Relaxed structures: R-3m CuGaO2(11-20) on Pbam Ca2SnO4(010)

2 cells of CuGaO2(11-20) on 3 of Ca2SnO4(010), with [2-201] along [101]; the film is strained by +0.4% and −4.4% in the plane and +1.8% along its normal. The learned potential PET-MAD placed the film on the substrate, for up to three pairs of terminations. DFT then relaxed up to 6 Å on each side of the interface, with the rest of the substrate held and the rest of the film rigid, and the same atoms of each slab alone.

The interface (24 Ca, 30 Cu, 30 Ga, 108 O and 12 Sn atoms), relaxed in r2SCAN+rVV10:
204
Lattice="3.2679 5.7479 0 -6.5358 5.7479 0 0 0 56" pbc="T T F"
O 0 1.084 7.494
O -3.268 6.832 7.494
O 0 6.832 7.494
Sn -4.903 5.712 8.105
Sn -1.635 5.712 8.105
Sn 1.633 5.712 8.105
O -3.268 4.421 8.473
O 0 4.421 8.473
O -3.268 10.169 8.473
Ca 0 2.467 9.675
Ca -3.268 8.215 9.675
Ca 0 8.215 9.675
O -4.904 6.543 9.93
O -1.635 6.543 9.93
O 1.632 6.543 9.93
O -1.636 3.655 10.941
O 1.632 3.655 10.941
O -1.636 9.403 10.941
Ca -3.269 5.342 11.127
Ca -0.001 5.342 11.127
Ca -3.269 11.09 11.127
O 0 1.569 12.373
O -3.268 7.317 12.373
O 0 7.317 12.373
Sn -1.634 2.874 12.815
Sn 1.634 2.874 12.815
Sn -1.634 8.622 12.815
O -3.268 4.179 13.29
O 0 4.179 13.29
O -3.268 9.927 13.29
Ca 0 0.403 14.574
Ca -3.268 6.151 14.574
Ca 0 6.151 14.574
O -1.634 2.088 14.685
O -4.902 7.836 14.685
O -1.634 7.836 14.685
O -4.902 4.962 15.785
O -1.634 4.962 15.785
O 1.634 4.962 15.785
Ca -3.268 3.277 15.896
Ca 0 3.277 15.896
Ca -3.268 9.024 15.896
O 0 1.305 17.18
O -3.268 7.053 17.18
O 0 7.053 17.18
Sn -4.902 5.748 17.655
Sn -1.634 5.748 17.655
Sn 1.634 5.748 17.655
O -3.268 4.443 18.13
O 0 4.443 18.13
O -3.268 10.191 18.13
Ca 0 2.471 19.414
Ca -3.268 8.219 19.414
Ca 0 8.219 19.414
O -4.902 6.534 19.526
O -1.634 6.534 19.526
O 1.634 6.534 19.526
O -1.609 3.65 20.617
O 1.608 3.672 20.61
O -1.632 9.406 20.606
Ca -3.26 5.336 20.7
Ca -3.273 11.095 20.724
Ca -0.004 5.356 20.752
O 0.012 1.598 22.028
O -3.281 7.333 21.984
O 0.006 7.311 22.055
Sn -1.623 2.872 22.491
Sn 1.629 2.906 22.484
Sn -1.639 8.641 22.476
O -3.217 4.164 22.878
O -3.312 9.932 22.896
O -0.007 4.225 23.04
Ca -3.307 6.155 24.11
Ca 0.058 0.487 24.229
O -1.652 7.792 24.337
O -1.635 2.157 24.412
Ca 0.017 6.213 24.362
O -4.876 7.959 24.404
O -4.911 4.936 24.92
Ca -3.376 3.457 25.337
Ca -3.161 9.197 25.398
Ca 0.014 3.519 25.518
O -1.813 5.012 25.631
O 1.812 5.169 25.595
Ga -2.333 5.296 27.443
Ga 2.211 5.353 27.436
O -5.933 6.266 27.417
O -3.952 4.188 27.48
O -0.8 6.375 27.641
O 0.739 4.081 27.676
Cu 0.743 2.266 27.892
Cu -0.786 8.152 27.878
Ga -4.959 5.251 28.756
O -3.324 6.303 28.853
Cu -3.318 8.138 28.936
O -3.326 9.97 28.854
O -1.685 4.236 28.985
Ga -0.053 5.245 29.004
O 1.57 6.296 28.99
Cu -1.683 2.394 29.085
O -4.162 4.252 30.416
Ga 2.43 5.24 30.432
Ga -2.531 5.271 30.434
O -5.751 6.272 30.413
Cu 0.764 2.373 30.512
O 0.778 4.23 30.508
O -0.883 6.293 30.504
Cu -0.872 8.149 30.509
O -1.707 4.235 31.948
Ga -4.954 5.264 31.915
O -3.318 6.293 31.937
O 1.605 6.29 31.943
O -3.321 9.979 31.941
Cu -1.685 2.389 31.955
Ga -0.052 5.267 31.954
Cu -3.319 8.136 31.953
Cu 0.763 2.391 33.439
O -4.144 4.24 33.439
O 0.758 4.24 33.439
Ga -2.503 5.264 33.438
Ga 2.399 5.264 33.438
O -5.766 6.289 33.438
O -0.864 6.289 33.438
Cu -0.871 8.139 33.439
Cu -1.688 2.391 34.945
O -1.693 4.24 34.945
Ga -4.954 5.264 34.945
Ga -0.052 5.264 34.945
O -3.315 6.289 34.945
O 1.587 6.289 34.945
Cu -3.322 8.139 34.945
O -3.327 9.988 34.945
Cu 0.763 2.391 36.451
O -4.144 4.24 36.452
O 0.758 4.24 36.452
Ga -2.503 5.264 36.451
Ga 2.399 5.264 36.451
O -5.766 6.289 36.451
O -0.864 6.289 36.451
Cu -0.871 8.139 36.451
Cu -1.688 2.391 37.958
O -1.693 4.24 37.958
Ga -4.954 5.264 37.957
Ga -0.052 5.264 37.957
O -3.315 6.289 37.957
O 1.587 6.289 37.957
Cu -3.322 8.139 37.958
O -3.327 9.988 37.958
Cu 0.763 2.391 39.464
O -4.144 4.24 39.464
O 0.758 4.24 39.464
Ga -2.503 5.264 39.464
Ga 2.399 5.264 39.464
O -5.766 6.289 39.464
O -0.864 6.289 39.464
Cu -0.871 8.139 39.464
Cu -1.688 2.391 40.97
O -1.693 4.24 40.971
Ga -4.954 5.264 40.97
Ga -0.052 5.264 40.97
O -3.315 6.289 40.97
O 1.587 6.289 40.97
Cu -3.322 8.139 40.97
O -3.327 9.988 40.971
Cu 0.763 2.391 42.477
O -4.144 4.24 42.477
O 0.758 4.24 42.477
Ga -2.503 5.264 42.476
Ga 2.399 5.264 42.476
O -5.766 6.289 42.476
O -0.864 6.289 42.476
Cu -0.871 8.139 42.477
Cu -1.686 2.389 43.965
O -1.693 4.236 43.96
Ga -4.956 5.264 43.995
Ga -0.054 5.264 43.995
O -3.317 6.291 43.959
O 1.585 6.291 43.959
Cu -3.32 8.137 43.965
O -3.327 9.983 43.96
Ga -2.504 5.266 45.44
Ga 2.397 5.266 45.44
Cu 0.767 2.39 45.475
O -4.135 4.245 45.485
O 0.767 4.245 45.485
O -5.773 6.283 45.486
O -0.871 6.283 45.486
Cu -0.867 8.138 45.475
Cu -1.689 2.389 46.871
O -1.649 4.221 46.939
O -3.357 6.305 46.94
O 1.544 6.305 46.94
Cu -3.323 8.137 46.871
O -3.283 9.969 46.939
Ga -4.954 5.263 47.081
Ga -0.052 5.263 47.081
Ga -2.501 5.262 48.319
Ga 2.4 5.262 48.319
Cu 0.77 2.389 48.356
Cu -0.864 8.136 48.356
O -4.001 4.242 48.501
O 0.901 4.242 48.501
O -5.906 6.284 48.502
O -1.004 6.284 48.502

The strained slab of R-3m CuGaO2(11-20) alone (30 Cu, 30 Ga and 60 O atoms), relaxed in r2SCAN+rVV10:
120
Lattice="3.2679 5.7479 0 -6.5358 5.7479 0 0 0 34.56" pbc="T T F"
O -3.995 4.256 6.731
O 0.907 4.256 6.731
O -5.908 6.291 6.731
O -1.006 6.291 6.731
Cu 0.768 2.4 6.878
Ga -2.501 5.274 6.931
Ga 2.401 5.274 6.931
Cu -0.866 8.148 6.878
Ga -4.952 5.274 8.162
Ga -0.05 5.274 8.162
O -1.649 4.231 8.3
O -3.353 6.317 8.299
O 1.549 6.317 8.299
O -3.283 9.98 8.3
Cu -1.684 2.4 8.364
Cu -3.318 8.149 8.364
O -4.135 4.256 9.749
O 0.766 4.256 9.749
O -5.769 6.294 9.749
O -0.866 6.294 9.749
Cu 0.767 2.401 9.754
Ga -2.501 5.275 9.802
Ga 2.401 5.275 9.803
Cu -0.867 8.149 9.754
Ga -4.952 5.275 11.247
Ga -0.05 5.276 11.247
Cu -1.684 2.401 11.277
O -1.69 4.247 11.273
O -3.312 6.303 11.272
O 1.59 6.303 11.272
Cu -3.318 8.149 11.277
O -3.324 9.995 11.273
Cu 0.766 2.402 12.761
O -4.141 4.251 12.762
O 0.761 4.251 12.762
Ga -2.5 5.276 12.761
Ga 2.402 5.276 12.761
O -5.763 6.301 12.761
O -0.862 6.301 12.761
Cu -0.868 8.15 12.761
Cu -1.685 2.402 14.268
O -1.69 4.251 14.268
Ga -4.951 5.276 14.267
Ga -0.049 5.276 14.267
O -3.313 6.301 14.268
O 1.589 6.301 14.268
Cu -3.319 8.15 14.268
O -3.324 9.999 14.268
Cu 0.766 2.402 15.774
O -4.141 4.251 15.774
O 0.761 4.251 15.774
Ga -2.5 5.276 15.774
Ga 2.402 5.276 15.774
O -5.763 6.301 15.774
O -0.862 6.301 15.774
Cu -0.868 8.15 15.774
Cu -1.685 2.402 17.28
O -1.69 4.251 17.281
Ga -4.951 5.276 17.28
Ga -0.049 5.276 17.28
O -3.313 6.301 17.28
O 1.589 6.301 17.28
Cu -3.319 8.15 17.28
O -3.324 9.999 17.281
Cu 0.766 2.402 18.787
O -4.141 4.251 18.787
O 0.761 4.251 18.787
Ga -2.5 5.276 18.786
Ga 2.402 5.276 18.786
O -5.763 6.301 18.786
O -0.862 6.301 18.786
Cu -0.868 8.15 18.787
Cu -1.685 2.402 20.293
O -1.69 4.251 20.293
Ga -4.951 5.276 20.293
Ga -0.049 5.276 20.293
O -3.313 6.301 20.293
O 1.589 6.301 20.293
Cu -3.319 8.15 20.293
O -3.324 9.999 20.293
Cu 0.766 2.402 21.799
O -4.141 4.251 21.8
O 0.761 4.251 21.8
Ga -2.5 5.276 21.799
Ga 2.402 5.276 21.799
O -5.763 6.301 21.799
O -0.862 6.301 21.799
Cu -0.868 8.15 21.799
Cu -1.683 2.401 23.288
O -1.69 4.247 23.283
Ga -4.953 5.276 23.318
Ga -0.051 5.276 23.318
O -3.314 6.302 23.282
O 1.588 6.302 23.282
Cu -3.317 8.149 23.288
O -3.324 9.995 23.283
Cu 0.77 2.401 24.798
O -4.133 4.256 24.808
O 0.769 4.256 24.808
Ga -2.502 5.277 24.763
Ga 2.4 5.277 24.763
O -5.77 6.294 24.809
O -0.869 6.294 24.809
Cu -0.864 8.149 24.798
Cu -1.686 2.401 26.194
Cu -3.32 8.149 26.194
O -1.646 4.233 26.262
O -3.355 6.316 26.263
O 1.547 6.316 26.263
O -3.28 9.981 26.262
Ga -4.951 5.275 26.403
Ga -0.05 5.275 26.403
Ga -2.499 5.273 27.642
Ga 2.403 5.273 27.642
Cu 0.773 2.4 27.678
Cu -0.861 8.148 27.678
O -3.998 4.253 27.823
O 0.903 4.253 27.823
O -5.903 6.296 27.824
O -1.002 6.296 27.824

The interface (24 Ca, 30 Cu, 30 Ga, 108 O and 12 Sn atoms), relaxed in r2SCAN+rVV10:
204
Lattice="3.2679 5.7479 0 -6.5358 5.7479 0 0 0 56" pbc="T T F"
O -1.637 3.879 7.46
O 1.631 3.879 7.46
O -1.637 9.627 7.46
Ca -3.27 5.237 7.696
Ca -0.002 5.237 7.696
Ca -3.27 10.985 7.696
O 0 1.515 8.765
O -3.268 7.263 8.765
O 0 7.263 8.765
Sn -1.634 2.851 9.195
Sn -4.902 8.599 9.195
Sn -1.634 8.599 9.195
O -3.268 4.139 9.775
O -0.001 4.139 9.775
O -3.268 9.887 9.775
Ca 0.001 0.41 11.017
Ca -3.267 6.158 11.017
Ca 0.001 6.158 11.017
O -1.634 2.075 11.077
O -4.902 7.823 11.077
O -1.634 7.823 11.077
O -4.903 4.96 12.194
O -1.635 4.96 12.194
O 1.633 4.96 12.194
Ca -3.268 3.277 12.29
Ca 0 3.277 12.29
Ca -3.268 9.024 12.29
O 0 1.305 13.573
O -3.268 7.053 13.573
O 0 7.053 13.573
Sn -4.902 5.748 14.049
Sn -1.634 5.748 14.049
Sn 1.634 5.748 14.049
O -3.268 4.443 14.524
O 0 4.443 14.524
O -3.268 10.191 14.524
Ca 0 2.471 15.807
Ca -3.268 8.219 15.807
Ca 0 8.219 15.807
O -4.902 6.534 15.919
O -1.634 6.534 15.919
O 1.634 6.534 15.919
O -1.634 3.66 17.018
O 1.634 3.66 17.018
O -1.634 9.408 17.018
Ca -3.268 5.345 17.13
Ca 0 5.345 17.13
Ca -3.268 11.093 17.13
O 0 1.569 18.414
O -3.268 7.317 18.414
O 0 7.317 18.414
Sn -1.634 2.874 18.889
Sn 1.634 2.874 18.889
Sn -1.634 8.622 18.889
O -3.268 4.179 19.364
O 0 4.179 19.364
O -3.268 9.927 19.364
Ca -0.005 0.397 20.631
O -1.618 2.094 20.75
Ca -3.278 6.173 20.665
Ca 0.016 6.151 20.669
O -4.921 7.837 20.752
O -1.63 7.843 20.754
Ca -3.266 3.309 21.896
O 1.641 4.933 21.87
O -4.92 4.988 21.866
O -1.628 4.982 21.863
Ca -3.267 9.046 21.923
Ca -0.008 3.256 21.996
O 0.127 7.036 23.125
O -3.347 7.063 23.163
O -0.037 1.298 23.396
Sn -1.607 5.789 23.715
Sn 1.597 5.671 23.764
Sn -4.895 5.791 23.752
O -0.042 4.35 24.182
O -3.276 4.502 24.166
O -3.236 10.22 24.168
O -1.528 6.981 25.247
Ca 0.076 8.319 25.248
Ca -3.179 8.296 25.324
Ca -0.06 2.275 25.544
O 1.417 6.526 25.623
O -4.755 6.79 25.644
O -0.813 5.495 27.516
Ga 0.834 6.365 27.458
Ga -4.308 6.457 27.506
O -2.775 7.609 27.548
O -0.972 1.923 27.655
O -5.859 5.436 27.666
Cu -0.967 3.732 27.843
Cu -2.647 9.402 27.891
Ga -1.748 6.551 28.828
O -3.37 5.479 28.928
O -0.112 7.558 28.898
Ga -0.122 0.793 29.013
Cu -3.384 3.641 28.993
O 1.534 5.481 29.011
O -5.037 7.554 29.007
Cu 1.511 3.641 29.108
O -0.949 1.814 30.518
Cu -0.939 3.671 30.531
O -5.832 5.505 30.535
O -0.952 5.521 30.466
Ga -4.187 6.527 30.477
Ga 0.669 6.553 30.465
O -2.554 7.548 30.459
Cu -2.57 9.398 30.543
Ga -0.123 0.787 31.985
Cu -3.391 3.663 31.989
Cu 1.51 3.665 31.989
O -3.394 5.506 31.977
O 1.491 5.511 31.975
Ga -1.754 6.534 31.956
O -5.007 7.566 31.98
O -0.118 7.568 31.974
O -0.934 1.813 33.473
Cu -0.94 3.663 33.473
O -5.847 5.512 33.474
O -0.945 5.512 33.474
Ga -4.206 6.536 33.473
Ga 0.696 6.536 33.473
O -2.568 7.561 33.473
Cu -2.574 9.411 33.473
Ga -0.121 0.788 34.979
Cu -3.391 3.663 34.98
Cu 1.511 3.663 34.98
O -3.396 5.512 34.98
O 1.506 5.512 34.98
Ga -1.755 6.536 34.979
O -5.019 7.561 34.979
O -0.117 7.561 34.979
O -0.934 1.813 36.486
Cu -0.94 3.663 36.486
O -5.847 5.512 36.486
O -0.945 5.512 36.486
Ga -4.206 6.536 36.486
Ga 0.696 6.536 36.486
O -2.568 7.561 36.486
Cu -2.574 9.411 36.486
Ga -0.121 0.788 37.992
Cu -3.391 3.663 37.992
Cu 1.511 3.663 37.992
O -3.396 5.512 37.993
O 1.506 5.512 37.993
Ga -1.755 6.536 37.992
O -5.019 7.561 37.992
O -0.117 7.561 37.992
O -0.934 1.813 39.498
Cu -0.94 3.663 39.499
O -5.847 5.512 39.499
O -0.945 5.512 39.499
Ga -4.206 6.536 39.498
Ga 0.696 6.536 39.498
O -2.568 7.561 39.498
Cu -2.574 9.411 39.499
Ga -0.121 0.788 41.005
Cu -3.391 3.663 41.005
Cu 1.511 3.663 41.005
O -3.396 5.512 41.005
O 1.506 5.512 41.005
Ga -1.755 6.536 41.005
O -5.019 7.561 41.005
O -0.117 7.561 41.005
O -0.934 1.813 42.511
Cu -0.94 3.663 42.511
O -5.847 5.512 42.512
O -0.945 5.512 42.512
Ga -4.206 6.536 42.511
Ga 0.696 6.536 42.511
O -2.568 7.561 42.511
Cu -2.574 9.411 42.511
Ga -0.123 0.789 44.03
Cu -3.389 3.661 44
Cu 1.512 3.661 44
O -3.396 5.508 43.995
O 1.505 5.508 43.995
Ga -1.757 6.537 44.03
O -5.02 7.563 43.994
O -0.118 7.563 43.994
O -0.94 1.807 45.521
Cu -0.936 3.662 45.51
O -5.839 5.517 45.52
O -0.937 5.517 45.52
Ga -4.208 6.538 45.475
Ga 0.694 6.538 45.475
O -2.574 7.555 45.521
Cu -2.57 9.41 45.51
Cu -3.392 3.662 46.906
Cu 1.51 3.662 46.906
O -3.352 5.494 46.974
O 1.55 5.494 46.974
O -5.061 7.577 46.975
O -0.159 7.577 46.975
Ga -0.122 0.787 47.116
Ga -1.756 6.535 47.116
Cu -0.933 3.661 48.39
Ga -4.205 6.534 48.354
Ga 0.697 6.534 48.354
Cu -2.567 9.409 48.39
O -1.074 1.808 48.536
O -5.705 5.514 48.536
O -0.803 5.514 48.536
O -2.708 7.556 48.536

The interface (24 Ca, 30 Cu, 30 Ga, 108 O and 12 Sn atoms), relaxed in r2SCAN+rVV10:
204
Lattice="3.2679 5.7479 0 -6.5358 5.7479 0 0 0 53.76" pbc="T T F"
Ca 0.001 2.175 6.517
O -4.902 6.454 6.515
O -1.634 6.454 6.515
O 1.634 6.454 6.515
Ca -3.267 7.923 6.517
Ca 0.001 7.923 6.517
O -1.634 3.589 7.494
O 1.634 3.589 7.494
O -1.634 9.336 7.494
Ca -3.267 5.294 7.643
Ca 0 5.294 7.643
Ca -3.267 11.042 7.643
O -0.001 1.556 8.963
O -3.269 7.304 8.963
O -0.001 7.304 8.963
Sn -1.634 2.86 9.399
Sn -4.902 8.608 9.399
Sn -1.634 8.608 9.399
O -3.268 4.165 9.873
O 0 4.165 9.873
O -3.268 9.913 9.873
Ca 0 0.403 11.156
Ca -3.268 6.151 11.156
Ca 0 6.151 11.156
O -1.634 2.088 11.268
O -4.902 7.836 11.268
O -1.634 7.836 11.268
O -4.902 4.962 12.367
O -1.634 4.962 12.367
O 1.634 4.962 12.367
Ca -3.268 3.277 12.479
Ca 0 3.277 12.479
Ca -3.268 9.024 12.479
O 0 1.305 13.762
O -3.268 7.053 13.762
O 0 7.053 13.762
Sn -4.902 5.748 14.237
Sn -1.634 5.748 14.237
Sn 1.634 5.748 14.237
O -3.268 4.443 14.713
O 0 4.443 14.713
O -3.268 10.191 14.713
Ca 0 2.471 15.996
Ca -3.268 8.219 15.996
Ca 0 8.219 15.996
O -4.902 6.534 16.108
O -1.634 6.534 16.108
O 1.634 6.534 16.108
O -1.634 3.66 17.207
O 1.634 3.66 17.207
O -1.634 9.408 17.207
Ca -3.268 5.345 17.319
Ca 0 5.345 17.319
Ca -3.268 11.093 17.319
O 0 1.569 18.602
O -3.268 7.317 18.602
O 0 7.317 18.602
Sn -1.634 2.874 19.078
Sn 1.634 2.874 19.078
Sn -1.634 8.622 19.078
O -3.247 4.183 19.503
O -3.278 9.917 19.518
O -0.012 4.181 19.555
Ca -0.026 0.413 20.728
Ca -3.218 6.131 20.77
Ca -0.016 6.161 20.837
O -4.902 7.833 20.947
O -1.651 2.117 20.965
O -1.621 7.837 20.953
O -4.855 4.972 21.791
O 1.597 5.038 21.968
Ca -3.274 9.025 22.149
Ca 0.014 3.332 22.188
O -1.658 4.939 22.228
Ca -3.287 3.238 22.274
O 0.032 1.418 23.402
O -3.276 6.991 23.435
Sn -4.953 5.832 23.578
O -0.016 7.038 23.554
Sn 1.736 5.859 23.843
O -3.199 10.334 23.983
Sn -1.647 5.799 24.065
O -3.589 4.46 24.364
O 0.169 4.611 24.439
O 2.121 5.679 26.028
O -2.293 5.741 26.111
Ga -3.994 4.476 26.191
Ga 0.635 4.487 26.277
O -2.353 9.337 26.325
Cu -1.038 1.699 26.446
Cu -2.379 7.549 26.396
O -0.889 3.47 26.504
O -4.874 5.722 27.514
Ga -3.269 10.431 27.54
O 1.65 3.641 27.679
O -3.262 3.666 27.744
Ga -1.633 4.663 27.749
O -0.023 5.691 27.718
Cu -4.861 7.548 27.674
Cu -0.02 7.546 27.816
O 2.478 5.735 29.102
Cu -0.817 1.839 29.205
Ga -4.119 4.748 29.174
Ga 0.831 4.722 29.199
O -2.47 5.757 29.169
Cu -2.446 7.618 29.181
O -2.466 9.473 29.189
O -0.812 3.692 29.288
O -3.292 3.735 30.687
O 1.634 3.729 30.693
Ga -1.64 4.753 30.695
O -4.901 5.788 30.662
O 0.013 5.786 30.679
Cu -4.901 7.631 30.682
Cu -0.002 7.633 30.682
Ga -3.266 10.499 30.661
Cu -0.82 1.889 32.178
O -0.825 3.738 32.179
Ga -4.086 4.762 32.178
Ga 0.816 4.762 32.178
O -2.448 5.787 32.178
O 2.454 5.787 32.178
Cu -2.454 7.636 32.178
O -2.459 9.486 32.179
O -3.276 3.738 33.685
O 1.626 3.738 33.685
Ga -1.635 4.762 33.684
O -4.899 5.787 33.685
O 0.003 5.787 33.685
Cu -4.905 7.637 33.685
Cu -0.003 7.637 33.685
Ga -3.269 10.51 33.684
Cu -0.82 1.889 35.191
O -0.825 3.738 35.191
Ga -4.086 4.762 35.191
Ga 0.816 4.762 35.191
O -2.448 5.787 35.191
O 2.454 5.787 35.191
Cu -2.454 7.636 35.191
O -2.459 9.486 35.191
O -3.276 3.738 36.698
O 1.626 3.738 36.698
Ga -1.635 4.762 36.697
O -4.899 5.787 36.697
O 0.003 5.787 36.697
Cu -4.905 7.637 36.697
Cu -0.003 7.637 36.697
Ga -3.269 10.51 36.697
Cu -0.82 1.889 38.204
O -0.825 3.738 38.204
Ga -4.086 4.762 38.203
Ga 0.816 4.762 38.203
O -2.448 5.787 38.203
O 2.454 5.787 38.203
Cu -2.454 7.636 38.204
O -2.459 9.486 38.204
O -3.276 3.738 39.71
O 1.626 3.738 39.71
Ga -1.635 4.762 39.71
O -4.899 5.787 39.71
O 0.003 5.787 39.71
Cu -4.905 7.637 39.71
Cu -0.003 7.637 39.71
Ga -3.269 10.51 39.71
Cu -0.82 1.889 41.216
O -0.825 3.738 41.217
Ga -4.086 4.762 41.216
Ga 0.816 4.762 41.216
O -2.448 5.787 41.216
O 2.454 5.787 41.216
Cu -2.454 7.636 41.216
O -2.459 9.486 41.217
O -3.277 3.733 42.7
O 1.625 3.733 42.7
Ga -1.637 4.762 42.735
O -4.9 5.789 42.699
O 0.002 5.789 42.699
Cu -4.904 7.635 42.705
Cu -0.002 7.635 42.705
Ga -3.271 10.51 42.735
Cu -0.816 1.888 44.215
O -0.817 3.743 44.225
Ga -4.088 4.763 44.18
Ga 0.814 4.763 44.18
O -2.455 5.781 44.226
O 2.447 5.781 44.226
Cu -2.45 7.636 44.215
O -2.451 9.491 44.225
Cu -4.906 7.635 45.611
Cu -0.004 7.635 45.611
O -3.232 3.719 45.679
O 1.67 3.719 45.679
O -4.941 5.803 45.68
O -0.039 5.803 45.68
Ga -1.636 4.761 45.821
Ga -3.27 10.509 45.821
Cu -0.813 1.886 47.095
Ga -4.085 4.76 47.059
Ga 0.817 4.76 47.059
Cu -2.447 7.634 47.095
O -0.683 3.74 47.241
O -2.588 5.782 47.242
O 2.314 5.782 47.242
O -2.317 9.488 47.241
